Relaxed structures from a DFT study of Ti(CH3NCH2) adsorbed on Si/Ti-terminated C54-TiSi2(131) (axes a < b < c)

They can include metastable forms and reference structures, such as a clean host or a free molecule. Learned potentials proposed many of the starting structures, and made any amorphous part.

A slab (C2H5NSi48Ti25, net moment 0.5 μB), relaxed in rev-vdW-DF2 with the first 36 atoms held:
81
Lattice="11.2998 0 0 -0.3276 9.7828 0 0 0 25" pbc="T T F"
Ti 2.534 0.134 6.02
Si -0.004 1.211 6
Si 8.731 2.317 6.04
Ti 6.192 3.394 6.02
Si 3.653 4.472 6
Si 1.088 5.578 6.04
Ti 9.849 6.655 6.02
Si 7.311 7.733 6
Si 4.746 8.839 6.04
Si 6.667 0.95 6.575
Si 4.103 2.057 6.615
Ti 1.564 3.134 6.596
Si 10.325 4.211 6.575
Si 7.76 5.317 6.615
Ti 5.221 6.395 6.596
Si 2.682 7.472 6.575
Si 0.117 8.578 6.615
Ti 8.879 9.656 6.596
Si 4.083 0.167 8.302
Si 1.518 1.274 8.342
Ti 10.279 2.351 8.322
Si 7.74 3.428 8.302
Si 5.175 4.535 8.342
Ti 2.636 5.612 8.322
Si 0.098 6.689 8.302
Si 8.832 7.796 8.342
Ti 6.294 8.873 8.322
Si 8.189 1.013 8.918
Ti 5.651 2.09 8.898
Si 3.112 3.168 8.878
Si 0.547 4.274 8.918
Ti 9.308 5.351 8.898
Si 6.769 6.428 8.878
Si 4.204 7.535 8.918
Ti 1.666 8.612 8.898
Si 10.427 9.69 8.878
Si 5.617 0.24 10.648
Si 0.496 2.404 10.619
Si 4.17 5.645 10.619
Si 7.834 8.903 10.612
Ti 3.034 1.35 10.712
Si 9.242 3.523 10.681
Ti 6.699 4.587 10.685
Si 1.611 6.785 10.686
Ti 10.361 7.855 10.677
Ti 9.715 1.046 11.193
Si 7.218 2.135 11.172
Ti 2.092 4.306 11.233
Si 10.882 5.412 11.169
Ti 5.752 7.553 11.187
Si 3.248 8.685 11.203
Si 0.943 0.011 11.284
Si 4.606 3.258 11.312
Si 8.27 6.519 11.272
Ti 7.148 0.258 12.878
Si 4.747 1.204 12.887
Ti 10.772 3.557 12.884
Si 8.333 4.55 12.911
Ti 3.148 6.8 12.88
Si 0.693 7.816 12.908
Si 5.644 5.744 12.981
Si 9.314 8.995 12.975
Si 1.902 2.505 13.068
Ti 9.868 6.528 13.444
Si 11.176 1.096 13.465
Si 8.738 2.108 13.52
Ti 6.209 3.244 13.455
Si 1.069 5.393 13.492
Si 7.284 7.559 13.476
Si 4.829 8.558 13.529
Ti 2.555 0.034 13.579
Si 3.672 4.434 13.678
Ti 3.664 2.203 14.965
H 1.645 0.071 15.598
C 2.74 0.333 15.747
H 2.963 9.202 16.057
N 2.977 1.477 16.554
C 2.902 1.4 17.994
H 1.861 1.23 18.323
H 3.518 0.569 18.383
H 3.255 2.341 18.44

A slab (C2H5NSi48Ti25), relaxed in rev-vdW-DF2 with the first 36 atoms held:
81
Lattice="11.2998 0 0 -0.3276 9.7828 0 0 0 25" pbc="T T F"
Ti 2.534 0.134 6.02
Si -0.004 1.211 6
Si 8.731 2.317 6.04
Ti 6.192 3.394 6.02
Si 3.653 4.472 6
Si 1.088 5.578 6.04
Ti 9.849 6.655 6.02
Si 7.311 7.733 6
Si 4.746 8.839 6.04
Si 6.667 0.95 6.575
Si 4.103 2.057 6.615
Ti 1.564 3.134 6.596
Si 10.325 4.211 6.575
Si 7.76 5.317 6.615
Ti 5.221 6.395 6.596
Si 2.682 7.472 6.575
Si 0.117 8.578 6.615
Ti 8.879 9.656 6.596
Si 4.083 0.167 8.302
Si 1.518 1.274 8.342
Ti 10.279 2.351 8.322
Si 7.74 3.428 8.302
Si 5.175 4.535 8.342
Ti 2.636 5.612 8.322
Si 0.098 6.689 8.302
Si 8.832 7.796 8.342
Ti 6.294 8.873 8.322
Si 8.189 1.013 8.918
Ti 5.651 2.09 8.898
Si 3.112 3.168 8.878
Si 0.547 4.274 8.918
Ti 9.308 5.351 8.898
Si 6.769 6.428 8.878
Si 4.204 7.535 8.918
Ti 1.666 8.612 8.898
Si 10.427 9.69 8.878
Si 0.504 2.394 10.615
Si 4.179 5.65 10.627
Ti 10.399 7.805 10.589
Si 7.805 8.914 10.56
Si 5.587 0.271 10.693
Ti 3.027 1.332 10.702
Si 9.243 3.542 10.702
Ti 6.704 4.594 10.711
Si 1.626 6.757 10.667
Ti 9.721 1.078 11.188
Si 7.225 2.149 11.194
Ti 2.091 4.285 11.209
Si 10.892 5.391 11.217
Si 3.239 8.666 11.179
Si 0.917 0.003 11.291
Si 4.609 3.256 11.28
Si 8.29 6.526 11.317
Ti 5.746 7.57 11.267
Si 9.333 8.859 12.623
Si 0.712 7.763 12.813
Ti 7.136 0.236 12.879
Ti 10.776 3.514 12.895
Ti 3.139 6.778 12.887
Si 4.656 1.303 12.958
Si 1.916 2.459 13.005
Si 8.352 4.562 12.99
Si 5.642 5.705 13.022
Ti 2.192 9.773 13.437
Ti 6.211 3.256 13.463
Si 3.607 4.28 13.492
Si 1.136 5.3 13.54
Si 7.232 7.564 13.545
Si 4.662 8.691 13.497
Si 11.166 0.976 13.584
Si 8.754 2.01 13.593
Ti 9.874 6.601 13.657
Ti 8.8 9.009 14.934
N 9.884 7.325 15.601
H 0.687 7.662 15.611
C -0.152 7.579 16.316
H 7.97 6.725 16.398
C 8.732 7.508 16.436
H -0.205 8.517 16.905
H 0.053 6.752 17.017
H 8.972 7.822 17.465

A slab (C2H5NSi48Ti25), relaxed in rev-vdW-DF2 with the first 36 atoms held:
81
Lattice="11.2998 0 0 -0.3276 9.7828 0 0 0 25" pbc="T T F"
Ti 2.534 0.134 6.02
Si -0.004 1.211 6
Si 8.731 2.317 6.04
Ti 6.192 3.394 6.02
Si 3.653 4.472 6
Si 1.088 5.578 6.04
Ti 9.849 6.655 6.02
Si 7.311 7.733 6
Si 4.746 8.839 6.04
Si 6.667 0.95 6.575
Si 4.103 2.057 6.615
Ti 1.564 3.134 6.596
Si 10.325 4.211 6.575
Si 7.76 5.317 6.615
Ti 5.221 6.395 6.596
Si 2.682 7.472 6.575
Si 0.117 8.578 6.615
Ti 8.879 9.656 6.596
Si 4.083 0.167 8.302
Si 1.518 1.274 8.342
Ti 10.279 2.351 8.322
Si 7.74 3.428 8.302
Si 5.175 4.535 8.342
Ti 2.636 5.612 8.322
Si 0.098 6.689 8.302
Si 8.832 7.796 8.342
Ti 6.294 8.873 8.322
Si 8.189 1.013 8.918
Ti 5.651 2.09 8.898
Si 3.112 3.168 8.878
Si 0.547 4.274 8.918
Ti 9.308 5.351 8.898
Si 6.769 6.428 8.878
Si 4.204 7.535 8.918
Ti 1.666 8.612 8.898
Si 10.427 9.69 8.878
Si 0.476 2.396 10.545
Ti 3.094 1.271 10.571
Si 4.159 5.648 10.617
Si 7.839 8.913 10.632
Si 5.619 0.236 10.673
Si 9.242 3.532 10.694
Ti 6.681 4.594 10.706
Si 1.601 6.798 10.7
Ti 10.362 7.858 10.71
Si 7.225 2.143 11.184
Ti 2.072 4.33 11.202
Si 10.878 5.415 11.196
Ti 5.749 7.541 11.213
Si 3.255 8.651 11.217
Si 0.972 0.005 11.312
Ti 9.733 1.049 11.274
Si 4.572 3.257 11.303
Si 8.268 6.519 11.281
Si 1.994 2.273 12.558
Ti 7.128 0.257 12.893
Si 4.697 1.246 12.851
Ti 10.788 3.509 12.872
Ti 3.133 6.778 12.894
Si 8.313 4.567 12.952
Si 5.575 5.719 13.018
Si 0.709 7.824 12.963
Si 9.322 8.982 13.038
Ti 6.185 3.248 13.441
Si 8.653 2.168 13.496
Ti 9.873 6.518 13.468
Si 7.27 7.539 13.487
Si 4.791 8.565 13.541
Ti 2.565 0.073 13.619
Si 11.22 1.082 13.615
Si 3.528 4.231 13.566
Si 1.111 5.271 13.602
Ti 1.654 2.598 14.901
C 2.555 0.707 15.732
H 1.68 9.496 15.74
H 3.626 0.529 15.966
N 1.917 1.703 16.523
C 1.54 1.436 17.89
H 0.883 0.547 17.953
H 1.002 2.299 18.307
H 2.43 1.243 18.516

A slab (C2H5NSi48Ti25, net moment 0.6 μB), relaxed in rev-vdW-DF2 with the first 36 atoms held:
81
Lattice="11.2998 0 0 -0.3276 9.7828 0 0 0 25" pbc="T T F"
Ti 2.534 0.134 6.02
Si -0.004 1.211 6
Si 8.731 2.317 6.04
Ti 6.192 3.394 6.02
Si 3.653 4.472 6
Si 1.088 5.578 6.04
Ti 9.849 6.655 6.02
Si 7.311 7.733 6
Si 4.746 8.839 6.04
Si 6.667 0.95 6.575
Si 4.103 2.057 6.615
Ti 1.564 3.134 6.596
Si 10.325 4.211 6.575
Si 7.76 5.317 6.615
Ti 5.221 6.395 6.596
Si 2.682 7.472 6.575
Si 0.117 8.578 6.615
Ti 8.879 9.656 6.596
Si 4.083 0.167 8.302
Si 1.518 1.274 8.342
Ti 10.279 2.351 8.322
Si 7.74 3.428 8.302
Si 5.175 4.535 8.342
Ti 2.636 5.612 8.322
Si 0.098 6.689 8.302
Si 8.832 7.796 8.342
Ti 6.294 8.873 8.322
Si 8.189 1.013 8.918
Ti 5.651 2.09 8.898
Si 3.112 3.168 8.878
Si 0.547 4.274 8.918
Ti 9.308 5.351 8.898
Si 6.769 6.428 8.878
Si 4.204 7.535 8.918
Ti 1.666 8.612 8.898
Si 10.427 9.69 8.878
Si 0.522 2.38 10.614
Si 4.161 5.66 10.615
Si 7.83 8.904 10.619
Si 5.592 0.265 10.686
Ti 3.048 1.332 10.678
Si 9.27 3.501 10.652
Ti 6.697 4.607 10.702
Si 1.602 6.782 10.682
Ti 10.36 7.845 10.68
Ti 9.737 1.03 11.185
Si 7.224 2.159 11.195
Ti 2.079 4.304 11.2
Si 10.878 5.395 11.177
Ti 5.748 7.569 11.23
Si 3.237 8.672 11.171
Si 4.609 3.264 11.289
Si 8.274 6.508 11.302
Si 0.627 9.78 11.278
Ti 7.128 0.277 12.878
Si 4.676 1.304 12.933
Ti 10.802 3.523 12.873
Si 8.371 4.515 12.935
Ti 3.136 6.806 12.876
Si 0.694 7.803 12.91
Si 1.989 2.465 12.972
Si 5.607 5.766 13.05
Si 9.31 8.999 12.974
Ti 2.551 0.001 13.447
Si 11.262 1.046 13.49
Si 8.796 2.056 13.467
Si 3.558 4.335 13.451
Si 1.097 5.367 13.524
Ti 9.868 6.506 13.472
Si 4.718 8.65 13.484
Ti 6.221 3.302 13.606
Si 7.335 7.681 13.66
Ti 7.267 5.555 15.057
N 6.38 3.741 15.631
H 4.658 4.965 15.95
H 8.051 2.48 16.003
C 5.688 4.808 16.283
C 7.556 3.368 16.411
H 8.356 4.186 16.405
H 5.808 4.838 17.377
H 7.303 3.227 17.474

A slab (C2H5NSi48Ti25, net moment 0.8 μB), relaxed in rev-vdW-DF2 with the first 36 atoms held:
81
Lattice="11.2998 0 0 -0.3276 9.7828 0 0 0 25" pbc="T T F"
Ti 2.534 0.134 6.02
Si -0.004 1.211 6
Si 8.731 2.317 6.04
Ti 6.192 3.394 6.02
Si 3.653 4.472 6
Si 1.088 5.578 6.04
Ti 9.849 6.655 6.02
Si 7.311 7.733 6
Si 4.746 8.839 6.04
Si 6.667 0.95 6.575
Si 4.103 2.057 6.615
Ti 1.564 3.134 6.596
Si 10.325 4.211 6.575
Si 7.76 5.317 6.615
Ti 5.221 6.395 6.596
Si 2.682 7.472 6.575
Si 0.117 8.578 6.615
Ti 8.879 9.656 6.596
Si 4.083 0.167 8.302
Si 1.518 1.274 8.342
Ti 10.279 2.351 8.322
Si 7.74 3.428 8.302
Si 5.175 4.535 8.342
Ti 2.636 5.612 8.322
Si 0.098 6.689 8.302
Si 8.832 7.796 8.342
Ti 6.294 8.873 8.322
Si 8.189 1.013 8.918
Ti 5.651 2.09 8.898
Si 3.112 3.168 8.878
Si 0.547 4.274 8.918
Ti 9.308 5.351 8.898
Si 6.769 6.428 8.878
Si 4.204 7.535 8.918
Ti 1.666 8.612 8.898
Si 10.427 9.69 8.878
Si 0.518 2.375 10.602
Si 9.276 3.499 10.642
Si 4.157 5.657 10.622
Si 7.828 8.912 10.627
Si 5.595 0.264 10.689
Ti 3.043 1.329 10.679
Ti 6.698 4.609 10.704
Si 1.602 6.779 10.681
Ti 10.362 7.85 10.673
Ti 9.729 1.038 11.22
Si 7.231 2.166 11.191
Ti 2.078 4.297 11.194
Si 10.876 5.399 11.191
Ti 5.745 7.563 11.224
Si 3.24 8.665 11.171
Si 4.603 3.269 11.277
Si 8.275 6.52 11.311
Si 0.621 9.781 11.28
Ti 7.125 0.309 12.891
Si 4.669 1.299 12.931
Ti 10.808 3.501 12.86
Si 8.388 4.485 12.865
Ti 3.125 6.799 12.888
Si 0.688 7.785 12.877
Si 1.972 2.465 12.963
Si 9.288 8.99 12.992
Si 5.582 5.76 13.074
Ti 2.211 9.778 13.444
Si 11.263 1.023 13.495
Ti 6.208 3.298 13.461
Si 3.588 4.317 13.479
Si 1.117 5.318 13.507
Si 4.705 8.662 13.49
Si 8.769 2.104 13.583
Ti 9.842 6.484 13.606
Si 7.235 7.689 13.573
Ti 7.521 5.635 14.986
H 9.929 7.284 15.64
C 9.504 6.236 15.776
H 10.321 5.557 16.09
N 8.334 6.181 16.583
C 8.402 6.394 18.008
H 8.713 7.429 18.236
H 9.133 5.711 18.48
H 7.416 6.221 18.463
